Relaxed structures from a DFT study of these cases:
- perovskite SrTiO3 with 3 Ca for Sr in 8 formula units; one quasi-random cell, stress-free
- perovskite CaTiO3; stress-free

They can include metastable forms, forms that only their symmetry keeps from distorting, and reference structures, such as a clean host or a free molecule. Many lattices were held, and may come from another functional. Learned potentials proposed many of the starting structures, and made any amorphous part.

A crystal, started in the perovskite structure (Ca3Sr5Ti8O24), loosely relaxed in PBEsol with the lattice free:
{"group": "Pm", "cell": {"a": 7.722, "b": 7.715, "c": 7.76, "beta": 90.07}, "sites": [["Ca", "1a", 0.4972, 0, 0.0231], ["Ca", "1a", 0.9808, 0, 0.9889], ["Ca", "1b", 0.9972, 0.5, 0.002], ["O", "1a", 0.2232, 0, 0.7364], ["O", "1a", 0.2884, 0, 0.2565], ["O", "1a", 0.7215, 0, 0.2656], ["O", "1a", 0.7845, 0, 0.7304], ["O", "1b", 0.2169, 0.5, 0.2226], ["O", "1b", 0.2726, 0.5, 0.7591], ["O", "1b", 0.7337, 0.5, 0.7677], ["O", "1b", 0.7879, 0.5, 0.2176], ["O", "2c", 0.0036, 0.2749, 0.7853], ["O", "2c", 0.0038, 0.2127, 0.214], ["O", "2c", 0.229, 0.2597, 0.4944], ["O", "2c", 0.2887, 0.2319, 0.9973], ["O", "2c", 0.5037, 0.2305, 0.7227], ["O", "2c", 0.5048, 0.2831, 0.2682], ["O", "2c", 0.7241, 0.2204, 0.9972], ["O", "2c", 0.7785, 0.2662, 0.4959], ["Sr", "1a", 0.4954, 0, 0.5012], ["Sr", "1a", 0.9989, 0, 0.4892], ["Sr", "1b", 0.0026, 0.5, 0.5158], ["Sr", "1b", 0.4973, 0.5, 0.5153], ["Sr", "1b", 0.4987, 0.5, 0.0107], ["Ti", "2c", 0.2429, 0.249, 0.251], ["Ti", "2c", 0.2472, 0.2473, 0.7618], ["Ti", "2c", 0.7447, 0.2468, 0.7583], ["Ti", "2c", 0.7466, 0.2515, 0.2549]]}

A crystal, started in the perovskite structure (Ca3Sr5Ti8O24), relaxed in PBEsol with the lattice free:
{"group": "Pm", "cell": {"a": 7.738, "b": 7.699, "c": 7.751, "beta": 90.1}, "sites": [["Ca", "1b", 0.4858, 0.5, 0.5144], ["Ca", "1b", 0.9804, 0.5, 0.5113], ["Ca", "1b", 0.9849, 0.5, 0.019], ["O", "1a", 0.2295, 0, 0.2171], ["O", "1a", 0.2642, 0, 0.7708], ["O", "1a", 0.7365, 0, 0.7185], ["O", "1a", 0.7745, 0, 0.2717], ["O", "1b", 0.2353, 0.5, 0.6978], ["O", "1b", 0.2892, 0.5, 0.2741], ["O", "1b", 0.7368, 0.5, 0.2067], ["O", "1b", 0.7833, 0.5, 0.7735], ["O", "2c", 0.001, 0.2357, 0.7139], ["O", "2c", 0.0029, 0.2831, 0.2681], ["O", "2c", 0.2228, 0.287, 0.9904], ["O", "2c", 0.2739, 0.2219, 0.4913], ["O", "2c", 0.5012, 0.2728, 0.7604], ["O", "2c", 0.5032, 0.228, 0.2201], ["O", "2c", 0.7261, 0.2897, 0.4925], ["O", "2c", 0.7736, 0.2265, 0.9922], ["Sr", "1a", 0.0041, 0, 0.9916], ["Sr", "1a", 0.0094, 0, 0.4926], ["Sr", "1a", 0.5052, 0, 0.9916], ["Sr", "1a", 0.506, 0, 0.4931], ["Sr", "1b", 0.4896, 0.5, 0.0035], ["Ti", "2c", 0.243, 0.2542, 0.7497], ["Ti", "2c", 0.2475, 0.2534, 0.2545], ["Ti", "2c", 0.7452, 0.2538, 0.2526], ["Ti", "2c", 0.7488, 0.2527, 0.752]]}

A crystal, started in the perovskite structure (Ca3Sr5Ti8O24), relaxed in r2SCAN+rVV10 with the lattice free:
{"group": "Pm", "cell": {"a": 7.75, "b": 7.716, "c": 7.753, "beta": 90.03}, "sites": [["Ca", "1b", 0.4878, 0.5, 0.5116], ["Ca", "1b", 0.9836, 0.5, 0.5087], ["Ca", "1b", 0.9858, 0.5, 0.016], ["O", "1a", 0.2306, 0, 0.2182], ["O", "1a", 0.2621, 0, 0.7699], ["O", "1a", 0.7387, 0, 0.72], ["O", "1a", 0.773, 0, 0.2703], ["O", "1b", 0.2373, 0.5, 0.7001], ["O", "1b", 0.286, 0.5, 0.2745], ["O", "1b", 0.7369, 0.5, 0.2096], ["O", "1b", 0.7792, 0.5, 0.773], ["O", "2c", 0.0009, 0.2383, 0.716], ["O", "2c", 0.0026, 0.2815, 0.2672], ["O", "2c", 0.2241, 0.2858, 0.9909], ["O", "2c", 0.2722, 0.2232, 0.4916], ["O", "2c", 0.5011, 0.27, 0.7596], ["O", "2c", 0.5029, 0.2297, 0.2221], ["O", "2c", 0.7275, 0.2878, 0.4929], ["O", "2c", 0.7724, 0.2283, 0.9926], ["Sr", "1a", 0.0033, 0, 0.9922], ["Sr", "1a", 0.0084, 0, 0.4933], ["Sr", "1a", 0.5045, 0, 0.9921], ["Sr", "1a", 0.5054, 0, 0.494], ["Sr", "1b", 0.4912, 0.5, 0.002], ["Ti", "2c", 0.2438, 0.2541, 0.7491], ["Ti", "2c", 0.2476, 0.2534, 0.2538], ["Ti", "2c", 0.7456, 0.2538, 0.2518], ["Ti", "2c", 0.7492, 0.2528, 0.751]]}

A crystal, started in the perovskite structure (Ca3Sr5Ti8O24), relaxed in LDA with the lattice free:
{"group": "Pm", "cell": {"a": 7.658, "b": 7.633, "c": 7.666, "beta": 90.07}, "sites": [["Ca", "1a", 0.4866, 0, 0.5139], ["Ca", "1a", 0.4899, 0, 0.0195], ["Ca", "1a", 0.9814, 0, 0.0149], ["O", "1a", 0.2233, 0, 0.2157], ["O", "1a", 0.3035, 0, 0.7664], ["O", "1a", 0.7238, 0, 0.7099], ["O", "1a", 0.7931, 0, 0.2647], ["O", "1b", 0.2273, 0.5, 0.7356], ["O", "1b", 0.281, 0.5, 0.265], ["O", "1b", 0.7261, 0.5, 0.2253], ["O", "1b", 0.7832, 0.5, 0.7725], ["O", "2c", 0.0061, 0.2744, 0.226], ["O", "2c", 0.0078, 0.2114, 0.7794], ["O", "2c", 0.2376, 0.2262, 0.4999], ["O", "2c", 0.2863, 0.2655, 0.9998], ["O", "2c", 0.5057, 0.2084, 0.2761], ["O", "2c", 0.5076, 0.2794, 0.7256], ["O", "2c", 0.7288, 0.2152, 0.9982], ["O", "2c", 0.78, 0.2732, 0.4977], ["Sr", "1a", 0.9968, 0, 0.5102], ["Sr", "1b", 0.0102, 0.5, 0.4924], ["Sr", "1b", 0.0117, 0.5, 0.9952], ["Sr", "1b", 0.509, 0.5, 0.9881], ["Sr", "1b", 0.5094, 0.5, 0.4929], ["Ti", "2c", 0.2507, 0.2469, 0.25], ["Ti", "2c", 0.2524, 0.2459, 0.7552], ["Ti", "2c", 0.7482, 0.2465, 0.7513], ["Ti", "2c", 0.7495, 0.2464, 0.2529]]}
